Relaxed structures from a DFT study of these cases:
- an O vacancy with added 2 H near the interface of Si4O5N2 on Si(001)
- an O vacancy near the interface of Si4O5N2 on Si(001)

They can include metastable forms and reference structures, such as a clean host or a free molecule. Learned potentials proposed many of the starting structures, and made any amorphous part.

A periodic cell (H8N22O53Si154), relaxed in r2SCAN:
237
Lattice="11.5491 0 0 0 11.5491 0 -0.5436 -0.5228 28.8671" pbc="T T T"
O 10.885 7.311 0.158
O 0.381 11.344 0.29
O 3.293 11.321 0.322
Si 10.286 11.418 0.483
Si 2.178 3.549 0.62
Si 9.276 3.853 0.597
O 5.141 6.02 0.592
Si 4.936 11.249 0.623
Si 4.561 7.53 0.652
Si 5.191 3.286 0.815
Si 9.442 7.45 1
Si 2.26 7.583 1.012
Si 1.832 11.345 1.112
Si 9.549 1.785 1.808
O 5.544 8.069 1.836
Si 5.457 5.231 2.038
Si 1.774 5.513 2.005
Si 9.535 9.582 1.955
Si 5.479 1.458 2.125
Si 1.824 1.825 2.214
Si 9.343 5.527 2.244
Si 5.523 9.66 2.284
Si 1.808 9.418 2.374
Si 7.574 1.716 3.261
Si 11.345 1.853 3.404
Si 7.364 5.606 3.433
Si 11.387 5.552 3.418
Si 7.605 9.651 3.39
Si 3.63 5.55 3.498
Si 11.328 9.45 3.505
Si 3.686 1.721 3.616
Si 3.679 9.562 3.737
Si 7.49 3.642 4.737
Si 7.486 7.611 4.711
Si 7.577 -0.069 4.82
Si 11.35 7.491 4.804
Si 11.362 11.441 4.776
Si 3.695 3.677 4.911
Si 11.373 3.696 4.853
Si 3.691 7.505 4.867
Si 3.639 11.447 5.046
Si 9.405 7.523 6.131
Si 1.742 3.673 6.232
Si 5.64 3.661 6.22
Si 9.413 3.691 6.161
Si 1.731 7.526 6.18
Si 5.632 7.551 6.187
Si 1.667 11.428 6.25
Si 5.655 11.423 6.225
Si 9.479 11.435 6.187
Si 9.422 5.621 7.536
Si 1.714 9.466 7.53
Si 9.452 9.468 7.503
Si 1.728 1.773 7.613
Si 5.634 1.759 7.607
Si 9.463 1.782 7.568
Si 1.748 5.62 7.573
Si 5.652 5.619 7.553
Si 5.619 9.476 7.555
Si 3.683 1.745 8.928
Si 3.702 5.624 8.914
Si 7.542 5.621 8.949
Si 11.359 5.624 8.921
Si 3.651 9.486 8.871
Si 7.551 9.476 8.904
Si 11.365 9.473 8.899
Si 7.557 1.746 8.953
Si 11.371 1.769 8.96
Si -0.162 -0.176 10.309
Si 3.668 -0.181 10.287
Si 7.55 -0.183 10.325
Si -0.163 3.69 10.291
Si 3.697 3.674 10.266
Si 7.552 3.675 10.28
Si -0.159 7.576 10.271
Si 3.671 7.586 10.255
Si 7.552 7.573 10.282
Si 1.777 3.658 11.636
Si 5.625 3.666 11.62
Si 9.466 3.651 11.636
Si 5.601 7.646 11.604
Si 9.485 7.595 11.637
Si 1.771 -0.187 11.69
Si 5.585 -0.188 11.653
Si 9.484 -0.181 11.697
Si 1.761 7.548 11.658
Si 5.59 5.676 12.833
Si 9.536 5.621 12.878
Si 1.75 1.749 13.047
Si 5.586 1.731 12.998
Si 9.462 1.75 13.048
Si 1.78 5.581 12.975
Si 1.814 9.445 13.088
Si 5.632 9.503 13.113
Si 9.488 9.466 13.104
Si 7.559 5.777 14.054
Si -0.16 5.476 14.317
Si 3.748 5.636 14.277
Si -0.174 1.708 14.438
Si 7.498 1.707 14.368
Si 3.69 1.775 14.399
Si -0.111 9.385 14.455
Si 3.724 9.439 14.528
Si 7.575 9.607 14.515
Si 7.36 3.841 15.267
Si 7.592 7.548 15.617
Si 3.673 3.755 15.702
Si -0.007 7.364 15.687
Si -0.189 -0.233 15.81
Si 3.707 -0.112 15.807
Si -0.237 3.604 15.846
Si 3.797 7.425 15.833
Si 7.621 -0.031 16.044
Si 9.081 3.853 16.745
Si 5.657 4.422 16.782
Si 9.546 7.089 16.835
Si 5.821 6.775 16.933
Si 1.726 0.169 17.049
H 1.736 1.671 17.025
Si 1.784 4.281 17.024
Si 1.871 6.696 17.002
Si 5.565 -0.049 17.268
N 9.252 5.428 17.411
Si 9.669 -0.059 17.473
O 8.313 2.759 17.775
O 5.305 10.071 18.108
O 6.045 3.926 18.334
N 5.667 1.313 18.414
O 9.493 10.188 18.434
O 10.203 1.119 18.518
O 6.251 6.947 18.514
N 9.821 7.578 18.509
Si 6.91 2.574 18.594
O 2.079 3.77 18.563
H 0.755 8.742 18.888
Si 9.647 5.93 18.974
Si 1.828 7.767 19.089
O 3.227 8.664 19.342
Si 1.819 0.105 19.406
Si 4.323 9.884 19.412
N 3.55 -0.102 19.547
O 11.017 5.218 19.468
Si 9.404 8.931 19.459
Si 4.553 1.288 19.776
N 0.981 1.615 19.888
Si 7.112 7.032 19.889
Si 10.811 1.433 20.01
Si 1.941 3.056 20.017
N 7.797 8.628 20.005
O 7.402 2.286 20.099
N 8.422 5.862 20.138
O 1.395 6.802 20.384
N 1.219 10.466 20.463
N 3.485 2.489 20.554
O 5.319 9.598 20.67
O 7.484 -0.354 20.759
Si 0.388 5.549 20.771
O 10.368 9.164 20.791
H 1.939 9.847 20.807
O 10.466 0.16 20.943
O 10.102 2.627 20.86
H 6.11 6.837 20.938
O 1.293 4.198 21.026
Si 6.92 9.696 21.004
Si 7.041 1.144 21.217
N 5.363 1.124 21.339
Si -0.235 10.398 21.324
Si 8.976 5.623 21.747
N 10.731 5.857 22.007
H 2.899 0.491 22.078
Si 3.874 1.585 22.06
Si 9.237 2.67 22.26
O 8.584 4.149 22.295
O 8.01 1.607 22.426
O 8.075 6.706 22.547
O 7.188 9.252 22.555
O 0.221 10.502 22.88
Si 7.175 7.811 23.301
O 5.596 7.391 23.372
O 10.188 2.395 23.536
O 3.937 2.034 23.629
H 1.245 4.729 23.744
Si 10.954 6.174 23.701
O 10.812 7.762 24.054
H 7.047 4.407 24.314
N 0.844 5.467 24.309
O 3.193 8.104 24.345
Si 0.923 10.963 24.291
O 2.461 -0.041 24.367
O 9.632 5.565 24.442
Si 4.668 7.507 24.693
O 0.072 0.65 24.881
Si 3.553 1.047 24.906
N 7.809 7.765 24.897
Si 10.42 1.715 24.986
N 7.086 4.972 25.151
N 0.853 9.511 25.181
Si 8.365 6.103 25.303
Si 10.879 8.77 25.333
O 4.874 0.26 25.419
O 4.563 6.026 25.385
O 9.762 9.935 25.406
O 9.127 0.938 25.575
Si 2.173 8.523 25.561
N 5.353 8.615 25.818
O 10.805 2.891 26.008
Si 1.331 5.565 25.968
Si 7.033 8.834 26.023
N 7.24 10.554 26.013
O 3.012 1.973 26.116
Si 5.714 5.151 26.16
O 1.784 7.095 26.221
Si 8.865 11.026 26.225
O 2.461 4.487 26.396
Si 5.902 -0.082 26.646
O 10.835 7.934 26.71
O 2.948 9.393 26.668
N 5.087 3.676 26.784
N 8.848 6.16 26.931
Si 3.39 3.299 27.003
N -0.006 5.289 27.021
Si 4.441 9.1 27.177
O 6.46 1.298 27.287
Si -0.432 3.664 27.379
O 6.273 6.035 27.413
Si 10.432 6.532 27.421
O 7.436 8.383 27.538
O 9.212 11.024 27.816
Si 6.076 2.758 27.915
Si 7.606 6.798 27.939
N 5.089 10.536 27.883
O 0.721 2.834 28.145
O 4.362 7.884 28.22
O 7.457 3.425 28.434
O 9.933 3.686 28.449
H 1.195 7.316 28.527
N 3.184 2.985 28.717

A periodic cell (H8N22O53Si154, charge +2), relaxed in HSE06:
237
Lattice="11.5491 0 0 0 11.5491 0 -0.5436 -0.5228 28.8671" pbc="T T T"
O 10.91 7.283 0.149
O 3.299 11.324 0.338
O 0.394 11.359 0.325
Si 10.303 11.418 0.523
Si 9.298 3.831 0.572
O 5.155 6.038 0.614
Si 4.938 11.253 0.636
Si 2.197 3.569 0.674
Si 4.573 7.544 0.68
Si 5.181 3.296 0.837
Si 9.474 7.447 0.998
Si 2.274 7.593 1.046
Si 1.846 11.358 1.138
Si 9.564 1.791 1.83
O 5.553 8.084 1.861
Si 1.799 5.531 2.049
Si 9.556 9.578 1.972
Si 5.479 1.466 2.142
Si 5.468 5.246 2.053
Si 1.844 1.835 2.249
Si 9.383 5.516 2.227
Si 5.532 9.674 2.304
Si 1.818 9.433 2.4
Si 7.581 1.729 3.271
Si 11.356 1.87 3.424
Si 7.395 5.61 3.424
Si 11.401 5.567 3.439
Si 7.619 9.662 3.399
Si 3.652 5.573 3.526
Si 11.336 9.465 3.531
Si 3.701 1.735 3.647
Si 3.689 9.582 3.758
Si 7.496 3.657 4.743
Si 7.498 7.62 4.709
Si 7.582 -0.054 4.828
Si 11.36 -0.087 4.795
Si 11.352 7.507 4.823
Si 3.702 3.697 4.93
Si 11.376 3.714 4.872
Si 3.699 7.528 4.888
Si 3.643 -0.085 5.072
Si 9.403 7.548 6.144
Si 5.662 -0.103 6.239
Si 9.474 -0.086 6.205
Si 1.745 3.698 6.245
Si 5.647 3.686 6.229
Si 9.411 3.714 6.172
Si 1.733 7.549 6.193
Si 5.643 7.573 6.193
Si 1.664 -0.095 6.266
Si 9.415 5.646 7.544
Si 1.705 9.491 7.54
Si 9.44 9.496 7.516
Si 1.721 1.801 7.625
Si 5.63 1.788 7.615
Si 9.449 1.813 7.585
Si 1.743 5.646 7.582
Si 5.648 5.644 7.558
Si 5.619 9.499 7.562
Si 3.676 1.778 8.934
Si 3.696 5.655 8.918
Si 11.351 5.655 8.924
Si 3.645 9.517 8.873
Si 7.538 9.513 8.922
Si 11.353 9.507 8.906
Si 7.54 1.789 8.972
Si 11.36 1.805 8.97
Si 7.532 5.653 8.954
Si -0.18 -0.14 10.314
Si 3.651 -0.148 10.287
Si 7.523 -0.139 10.338
Si -0.178 3.729 10.298
Si 3.683 3.709 10.27
Si 7.525 3.723 10.302
Si -0.177 7.608 10.27
Si 3.656 7.619 10.253
Si 7.53 7.602 10.286
Si 1.764 3.698 11.639
Si 5.592 3.723 11.645
Si 9.448 3.697 11.641
Si 9.464 7.63 11.629
Si 5.578 7.685 11.607
Si 1.753 -0.146 11.691
Si 5.553 -0.136 11.666
Si 9.461 -0.131 11.696
Si 1.742 7.586 11.651
Si 5.527 5.738 12.867
Si 9.506 5.667 12.885
Si 1.734 1.792 13.048
Si 5.55 1.786 13.014
Si 1.759 5.626 12.972
Si 9.44 1.8 13.051
Si 1.796 9.482 13.079
Si 5.606 9.541 13.108
Si 9.449 9.505 13.079
Si 7.517 5.804 14.049
Si -0.178 5.5 14.31
Si 3.679 5.723 14.336
Si 7.476 1.748 14.364
Si -0.19 1.766 14.433
Si 3.652 1.861 14.423
Si -0.154 9.44 14.41
Si 3.7 9.485 14.523
Si 7.551 9.653 14.503
Si 7.298 3.878 15.271
Si -0.086 7.424 15.638
Si 7.464 7.587 15.592
Si -0.224 -0.196 15.774
Si 3.731 -0.063 15.779
Si 3.597 3.849 15.753
Si -0.275 3.657 15.86
Si 3.703 7.523 15.911
Si 7.612 0.007 16.034
Si 9.028 3.847 16.727
Si 9.426 7.032 16.691
Si 5.607 4.451 16.804
Si 1.724 0.188 16.946
Si 5.741 6.799 16.964
H 1.701 1.684 17.072
Si 1.701 4.378 17.105
Si 1.717 6.933 17.126
Si 5.573 -0.011 17.261
N 9.221 5.438 17.413
Si 9.659 -0.043 17.451
O 8.287 2.759 17.775
O 5.372 10.108 18.12
O 6.028 3.944 18.345
H 10.916 7.788 18.294
N 5.635 1.334 18.419
N 9.919 7.612 18.449
O 9.538 10.175 18.417
O 10.21 1.089 18.535
O 6.258 6.966 18.522
Si 6.883 2.589 18.599
O 1.996 3.696 18.573
Si 9.672 5.899 18.954
Si 1.862 -0.009 19.257
O 11.088 5.324 19.447
Si 1.881 8.062 19.366
O 3.422 8.608 19.384
Si 4.439 9.902 19.435
Si 9.36 8.967 19.457
N 3.554 -0.151 19.567
Si 4.546 1.281 19.788
N 1.046 1.453 19.913
Si 7.101 7.027 19.898
Si 10.865 1.293 20.016
Si 1.936 2.994 20.033
N 7.796 8.633 19.979
O 7.393 2.287 20.094
N 8.474 5.928 20.116
N 1.319 9.901 20.123
O 1.374 6.946 20.478
N 3.481 2.461 20.572
O 10.421 8.992 20.723
O 5.387 9.635 20.712
O 7.542 -0.343 20.772
O 10.64 -0.077 20.841
Si 0.416 5.59 20.803
H 2.07 9.898 20.825
O 10.161 2.435 20.915
O 1.293 4.206 20.987
H 6.115 6.824 20.956
Si 6.978 9.714 21.039
Si 7.046 1.151 21.217
Si -0.096 10.154 21.217
N 5.367 1.097 21.327
Si 9.006 5.641 21.747
N 10.751 5.875 22.006
H 2.926 0.448 22.077
Si 3.889 1.554 22.08
O 8.634 4.132 22.168
Si 9.248 2.644 22.271
O 7.997 1.616 22.431
O 8.064 6.7 22.514
O 7.272 9.238 22.556
O 0.609 10.35 22.646
Si 7.193 7.801 23.319
O 5.611 7.422 23.362
O 3.956 2.012 23.631
O 10.143 2.447 23.582
Si 10.955 6.169 23.719
H 1.141 4.63 23.786
O 10.807 7.754 24.053
Si 1.02 10.888 24.188
N 0.842 5.449 24.298
O 3.22 8.087 24.335
O 2.513 -0.057 24.371
H 7.064 4.354 24.351
O 9.604 5.554 24.39
O 0.027 0.539 24.56
Si 4.696 7.505 24.703
Si 3.593 1.037 24.932
N 7.816 7.751 24.903
Si 10.48 1.656 24.955
N 0.876 9.478 25.119
N 7.095 4.957 25.158
Si 8.366 6.087 25.309
Si 10.901 8.749 25.349
O 4.916 0.258 25.423
O 4.598 6.022 25.376
O 9.783 9.903 25.445
Si 2.194 8.488 25.549
O 9.216 0.902 25.614
N 5.366 8.616 25.828
O 11.032 2.754 25.983
Si 1.336 5.532 25.963
Si 7.046 8.831 26.039
N 7.267 10.551 26.034
O 3.041 1.96 26.128
Si 5.729 5.141 26.175
O 1.793 7.061 26.194
Si 8.896 11.003 26.27
O 2.467 4.457 26.377
Si 5.924 -0.085 26.671
O 10.891 7.89 26.703
O 2.95 9.361 26.659
N 5.095 3.674 26.801
N 8.872 6.157 26.92
Si 3.401 3.294 27.023
N -0.008 5.235 26.997
Si 4.445 9.097 27.19
O 6.467 1.299 27.308
Si -0.4 3.597 27.358
O 6.301 6.033 27.412
Si 10.458 6.496 27.42
O 7.46 8.372 27.54
Si 6.067 2.751 27.945
Si 7.634 6.79 27.941
N 5.087 10.536 27.889
O 9.227 11.001 27.854
O 0.709 2.838 28.232
O 4.369 7.893 28.241
O 9.861 3.571 28.293
O 7.417 3.431 28.505
H 1.21 7.297 28.554
N 3.182 3.002 28.733

A periodic cell (H8N22O53Si154, charge +1, net moment 1 μB), relaxed in HSE06:
237
Lattice="11.5491 0 0 0 11.5491 0 -0.5436 -0.5228 28.8671" pbc="T T T"
O 10.897 7.3 0.158
O 3.297 11.322 0.341
O 0.386 11.353 0.321
Si 10.294 11.421 0.511
Si 2.189 3.562 0.645
Si 9.287 3.844 0.598
O 5.152 6.034 0.614
Si 4.937 11.252 0.635
Si 4.57 7.54 0.678
Si 5.183 3.298 0.829
Si 9.458 7.451 1
Si 2.27 7.586 1.041
Si 1.839 11.352 1.132
Si 9.56 1.789 1.83
O 5.549 8.079 1.862
Si 1.79 5.52 2.035
Si 9.548 9.581 1.97
Si 5.479 1.466 2.134
Si 5.462 5.242 2.055
Si 1.837 1.833 2.233
Si 9.362 5.526 2.243
Si 5.529 9.669 2.302
Si 1.815 9.427 2.394
Si 7.579 1.722 3.27
Si 11.356 1.862 3.42
Si 7.38 5.609 3.438
Si 11.396 5.559 3.433
Si 7.614 9.657 3.4
Si 3.642 5.561 3.52
Si 11.334 9.456 3.523
Si 3.697 1.729 3.634
Si 3.686 9.573 3.754
Si 7.497 3.648 4.744
Si 7.495 7.617 4.715
Si 7.584 -0.061 4.828
Si 11.356 7.498 4.817
Si 11.367 11.451 4.788
Si 3.704 3.686 4.926
Si 11.379 3.705 4.867
Si 3.698 7.517 4.882
Si 3.645 -0.092 5.062
Si 9.409 7.532 6.138
Si 9.482 -0.103 6.196
Si 1.749 3.684 6.242
Si 5.649 3.671 6.229
Si 9.416 3.699 6.169
Si 1.736 7.536 6.191
Si 5.641 7.56 6.194
Si 5.663 11.433 6.234
Si 1.67 -0.109 6.261
Si 9.425 5.631 7.541
Si 1.717 9.477 7.537
Si 9.454 9.479 7.508
Si 1.731 1.784 7.622
Si 5.638 1.77 7.614
Si 9.464 1.793 7.577
Si 1.752 5.63 7.58
Si 5.656 5.629 7.558
Si 5.624 9.486 7.56
Si 3.687 1.758 8.934
Si 3.705 5.636 8.918
Si 11.361 5.635 8.922
Si 3.654 9.499 8.875
Si 7.553 9.489 8.909
Si 11.366 9.486 8.902
Si 7.558 1.759 8.961
Si 11.372 1.782 8.966
Si 7.544 5.633 8.951
Si -0.163 -0.164 10.311
Si 3.667 -0.169 10.291
Si 7.548 -0.171 10.328
Si -0.163 3.705 10.293
Si 3.698 3.687 10.269
Si 7.549 3.691 10.283
Si -0.159 7.588 10.269
Si 3.671 7.599 10.255
Si 7.55 7.584 10.282
Si 1.777 3.671 11.636
Si 5.623 3.685 11.625
Si 9.464 3.666 11.633
Si 9.484 7.608 11.631
Si 5.599 7.661 11.603
Si 1.768 -0.172 11.691
Si 5.583 -0.171 11.656
Si 9.482 -0.165 11.695
Si 1.758 7.561 11.654
Si 5.574 5.697 12.838
Si 9.533 5.637 12.873
Si 1.746 1.765 13.046
Si 5.583 1.75 12.998
Si 9.457 1.767 13.043
Si 1.78 5.596 12.971
Si 1.812 9.457 13.083
Si 5.627 9.516 13.111
Si 9.482 9.477 13.094
Si 7.552 5.789 14.043
Si -0.162 5.474 14.308
Si 3.733 5.658 14.292
Si -0.183 1.725 14.431
Si 7.498 1.725 14.364
Si 3.685 1.797 14.395
Si -0.12 9.404 14.441
Si 3.719 9.453 14.523
Si 7.574 9.632 14.507
Si 7.344 3.861 15.264
Si 7.538 7.567 15.602
Si 3.651 3.773 15.705
Si -0.004 7.375 15.66
Si -0.197 -0.219 15.797
Si 3.712 -0.096 15.789
Si -0.249 3.617 15.847
Si 3.769 7.45 15.845
Si 7.616 -0.012 16.038
Si 9.064 3.858 16.737
Si 9.512 7.049 16.731
Si 5.637 4.424 16.776
Si 5.79 6.771 16.937
Si 1.727 0.202 17.005
H 1.724 1.705 16.991
Si 1.763 4.29 17.036
Si 1.842 6.726 17.033
Si 5.559 -0.036 17.258
N 9.254 5.45 17.427
Si 9.664 -0.043 17.457
O 8.303 2.769 17.77
O 5.317 10.084 18.1
O 6.035 3.927 18.325
N 5.651 1.319 18.404
H 10.978 7.822 18.43
O 9.498 10.182 18.414
O 10.199 1.104 18.529
O 6.265 6.936 18.507
N 9.965 7.622 18.507
Si 6.894 2.575 18.582
O 2.054 3.752 18.565
Si 9.688 5.899 18.979
Si 1.838 7.819 19.171
Si 1.821 0.079 19.343
O 3.283 8.637 19.333
Si 4.342 9.887 19.401
N 3.544 -0.117 19.538
O 11.076 5.269 19.468
Si 9.368 8.998 19.494
Si 4.548 1.28 19.769
N 0.997 1.575 19.885
Si 7.103 7.02 19.886
Si 10.827 1.401 20.014
Si 1.943 3.031 20.016
N 7.788 8.625 19.972
O 7.395 2.279 20.08
N 8.471 5.917 20.125
N 1.225 10.318 20.305
O 1.454 6.793 20.442
N 3.486 2.472 20.551
O 5.33 9.598 20.66
O 7.494 -0.36 20.75
Si 0.427 5.548 20.808
O 10.371 9.15 20.78
O 10.51 0.113 20.934
O 10.119 2.585 20.87
H 6.113 6.816 20.941
H 2.001 9.994 20.871
O 1.291 4.172 21.026
Si 6.918 9.699 21.001
Si 7.039 1.143 21.201
N 5.362 1.107 21.32
Si -0.174 10.358 21.283
Si 9.001 5.644 21.756
N 10.751 5.872 22.011
H 2.91 0.47 22.07
Si 3.881 1.569 22.057
O 8.597 4.156 22.233
Si 9.234 2.67 22.256
O 8.001 1.615 22.406
O 8.067 6.718 22.52
O 7.203 9.239 22.532
O 0.383 10.458 22.793
Si 7.173 7.81 23.305
O 5.597 7.404 23.371
O 3.955 2.02 23.617
O 10.15 2.417 23.553
Si 10.96 6.181 23.717
H 1.19 4.676 23.776
O 10.822 7.762 24.072
H 7.056 4.395 24.334
N 0.842 5.459 24.313
O 3.207 8.1 24.35
Si 0.966 10.945 24.258
O 2.486 -0.035 24.371
O 9.611 5.574 24.404
Si 4.681 7.508 24.705
O 0.057 0.621 24.76
Si 3.578 1.051 24.913
N 7.808 7.769 24.893
Si 10.436 1.7 24.977
N 7.093 4.976 25.157
N 0.868 9.509 25.166
Si 8.366 6.109 25.303
O 4.893 0.263 25.425
O 4.585 6.029 25.389
Si 10.896 8.77 25.355
O 9.773 9.924 25.438
O 9.163 0.925 25.602
Si 2.184 8.513 25.562
N 5.359 8.617 25.829
O 10.889 2.848 25.999
Si 1.334 5.556 25.972
Si 7.038 8.839 26.031
N 7.252 10.557 26.03
O 3.037 1.984 26.111
Si 5.727 5.153 26.173
O 1.784 7.085 26.21
Si 8.879 11.019 26.257
O 2.466 4.483 26.393
Si 5.908 -0.081 26.663
O 10.87 7.925 26.721
O 2.953 9.374 26.675
N 5.096 3.684 26.8
N 8.866 6.174 26.92
Si 3.4 3.306 27.014
N -0.005 5.272 27.016
Si 4.446 9.098 27.192
O 6.453 1.301 27.304
Si -0.421 3.644 27.377
O 6.296 6.036 27.419
Si 10.449 6.525 27.425
O 7.451 8.382 27.537
O 9.219 11.018 27.844
Si 6.07 2.758 27.936
Si 7.627 6.802 27.938
N 5.088 10.537 27.892
O 0.716 2.845 28.186
O 4.37 7.894 28.246
O 9.902 3.646 28.394
O 7.44 3.417 28.48
H 1.206 7.296 28.552
N 3.184 2.998 28.724

A periodic cell (H8N22O53Si154), relaxed in HSE06:
237
Lattice="11.5491 0 0 0 11.5491 0 -0.5436 -0.5228 28.8671" pbc="T T T"
O 10.905 7.297 0.164
O 3.295 11.32 0.344
O 0.384 11.351 0.322
Si 10.292 11.42 0.514
Si 2.189 3.561 0.647
Si 9.29 3.839 0.592
O 5.146 6.03 0.613
Si 4.936 11.25 0.635
Si 4.567 7.537 0.679
Si 5.181 3.293 0.828
Si 9.464 7.448 1.003
Si 2.268 7.581 1.041
Si 1.837 11.349 1.134
Si 9.559 1.787 1.831
O 5.548 8.074 1.862
Si 1.789 5.516 2.037
Si 9.548 9.578 1.97
Si 5.477 1.462 2.135
Si 5.46 5.237 2.052
Si 1.835 1.83 2.233
Si 9.364 5.52 2.24
Si 5.527 9.665 2.301
Si 1.811 9.422 2.393
Si 7.577 1.718 3.269
Si 11.354 1.858 3.42
Si 7.38 5.603 3.433
Si 11.395 5.553 3.434
Si 7.612 9.651 3.398
Si 3.64 5.557 3.519
Si 11.331 9.451 3.524
Si 3.693 1.724 3.634
Si 3.682 9.566 3.75
Si 7.493 3.643 4.742
Si 7.493 7.609 4.713
Si 7.58 -0.067 4.825
Si 11.352 7.492 4.817
Si 11.362 11.445 4.787
Si 3.698 3.681 4.924
Si 11.375 3.7 4.868
Si 3.694 7.511 4.881
Si 3.639 11.449 5.058
Si 9.404 7.525 6.139
Si 9.477 -0.11 6.194
Si 1.744 3.678 6.242
Si 5.643 3.665 6.224
Si 9.411 3.693 6.169
Si 1.732 7.529 6.19
Si 5.637 7.552 6.19
Si 5.656 11.423 6.226
Si 1.665 11.432 6.258
Si 9.418 5.623 7.543
Si 1.71 9.47 7.535
Si 9.447 9.472 7.507
Si 1.724 1.776 7.617
Si 5.628 1.76 7.602
Si 9.456 1.785 7.574
Si 1.746 5.624 7.58
Si 5.649 5.622 7.555
Si 5.617 9.478 7.554
Si 3.68 1.747 8.925
Si 7.543 1.747 8.948
Si 3.699 5.629 8.916
Si 11.355 5.628 8.925
Si 3.649 9.491 8.87
Si 7.542 9.481 8.905
Si 11.359 9.479 8.901
Si 11.366 1.773 8.961
Si 7.535 5.624 8.951
Si -0.17 -0.171 10.31
Si 3.663 -0.176 10.285
Si 7.533 -0.176 10.32
Si -0.17 3.693 10.291
Si 3.689 3.674 10.26
Si 7.531 3.672 10.273
Si -0.168 7.582 10.27
Si 3.663 7.592 10.253
Si 7.537 7.578 10.279
Si 9.447 3.642 11.616
Si 1.774 3.658 11.632
Si 5.608 3.67 11.62
Si 9.47 7.603 11.626
Si 5.588 7.655 11.604
Si 1.766 -0.18 11.685
Si 5.573 -0.178 11.657
Si 9.465 -0.172 11.684
Si 1.752 7.554 11.653
Si 9.498 5.613 12.839
Si 5.557 5.683 12.828
Si 5.575 1.741 13.004
Si 1.748 1.752 13.046
Si 9.451 1.752 13.041
Si 1.766 5.584 12.964
Si 1.807 9.454 13.08
Si 5.618 9.511 13.114
Si 9.461 9.48 13.084
Si 7.53 5.781 14.029
Si -0.202 5.452 14.256
Si 3.723 5.651 14.286
Si -0.181 1.699 14.426
Si 7.493 1.726 14.366
Si 3.681 1.783 14.411
Si -0.138 9.402 14.415
Si 3.711 9.442 14.53
Si 7.561 9.623 14.514
Si 7.347 3.864 15.268
Si -0.088 7.356 15.576
Si 7.546 7.544 15.587
Si 3.646 3.77 15.707
Si -0.181 -0.239 15.804
Si 3.713 -0.111 15.815
Si -0.264 3.604 15.81
Si 3.75 7.438 15.853
Si 7.626 -0.005 16.042
Si 9.075 3.872 16.741
Si 5.637 4.437 16.776
Si 9.503 7.088 16.785
Si 1.75 6.718 16.894
Si 5.792 6.786 16.936
H 1.72 1.657 17.046
Si 1.731 4.286 17.003
Si 1.732 0.157 17.052
Si 5.574 -0.017 17.279
N 9.289 5.436 17.418
Si 9.682 -0.03 17.467
O 8.304 2.763 17.754
H 1.577 7.295 18.239
O 5.361 10.123 18.157
O 6.046 3.949 18.324
N 5.65 1.353 18.41
N 9.789 7.641 18.427
O 9.473 10.24 18.444
O 10.245 1.132 18.516
O 1.992 3.697 18.521
O 6.284 6.966 18.497
Si 6.906 2.597 18.584
Si 9.694 6.012 18.955
Si 1.834 -0.041 19.405
Si 9.386 8.954 19.422
O 11.108 5.423 19.468
O 3.345 8.732 19.464
Si 4.421 9.962 19.483
N 3.563 -0.079 19.58
Si 4.541 1.338 19.774
N 1.037 1.515 19.949
Si 7.135 7.067 19.876
Si 10.86 1.368 20.018
Si 1.926 3.054 20.011
N 7.793 8.67 19.996
O 7.413 2.305 20.082
N 8.477 5.933 20.13
N 1.206 10.069 20.222
N 3.482 2.533 20.56
O 1.326 7.102 20.602
Si 2.112 8.578 20.557
O 7.537 -0.31 20.811
Si 0.437 5.71 20.803
O 10.339 9.096 20.774
O 5.39 9.698 20.751
O 10.554 0.061 20.904
O 10.147 2.546 20.883
O 1.335 4.316 20.948
H 6.135 6.85 20.926
Si 6.989 9.737 21.048
Si 7.047 1.187 21.217
Si -0.169 10.276 21.232
N 5.369 1.176 21.323
Si 9.009 5.658 21.737
H 2.672 8.675 21.908
N 10.748 5.893 22.029
H 2.911 0.517 22.07
Si 3.881 1.616 22.057
O 8.635 4.167 22.235
Si 9.256 2.68 22.257
O 7.997 1.664 22.432
O 8.077 6.697 22.559
O 7.265 9.258 22.582
O 0.393 10.441 22.753
Si 7.199 7.815 23.314
O 5.615 7.424 23.379
O 3.953 2.041 23.631
O 10.168 2.419 23.558
H 1.249 4.748 23.739
Si 10.953 6.18 23.721
O 10.802 7.762 24.085
Si 0.97 10.927 24.214
H 7.072 4.391 24.344
N 0.846 5.471 24.317
O 2.487 -0.038 24.358
O 9.633 5.56 24.449
O 3.218 8.088 24.365
O 0.056 0.593 24.739
Si 4.697 7.511 24.709
Si 3.573 1.05 24.905
N 7.812 7.761 24.916
Si 10.451 1.687 24.968
N 0.874 9.5 25.148
N 7.107 4.964 25.174
Si 8.375 6.105 25.314
O 4.888 0.261 25.425
O 4.601 6.029 25.39
Si 10.9 8.768 25.358
O 9.777 9.922 25.456
O 9.173 0.925 25.606
Si 2.186 8.509 25.565
N 5.364 8.62 25.84
O 10.916 2.825 26
Si 1.337 5.556 25.971
Si 7.044 8.837 26.042
N 7.255 10.557 26.038
O 3.037 1.976 26.117
Si 5.737 5.15 26.178
O 1.794 7.083 26.226
Si 8.882 11.022 26.26
O 2.469 4.481 26.396
Si 5.906 -0.082 26.659
O 10.88 7.926 26.731
O 2.95 9.376 26.678
N 5.096 3.683 26.804
N 8.868 6.175 26.937
Si 3.4 3.301 27.011
N -0.004 5.268 27.016
Si 4.444 9.099 27.194
O 6.452 1.299 27.303
Si -0.418 3.637 27.369
O 6.299 6.032 27.43
Si 10.454 6.524 27.429
O 7.447 8.385 27.553
Si 6.069 2.754 27.936
Si 7.628 6.803 27.946
N 5.085 10.539 27.894
O 9.214 11.025 27.851
O 0.713 2.844 28.195
O 4.365 7.896 28.25
O 9.896 3.633 28.377
O 7.436 3.414 28.487
H 1.209 7.291 28.55
N 3.182 2.995 28.725
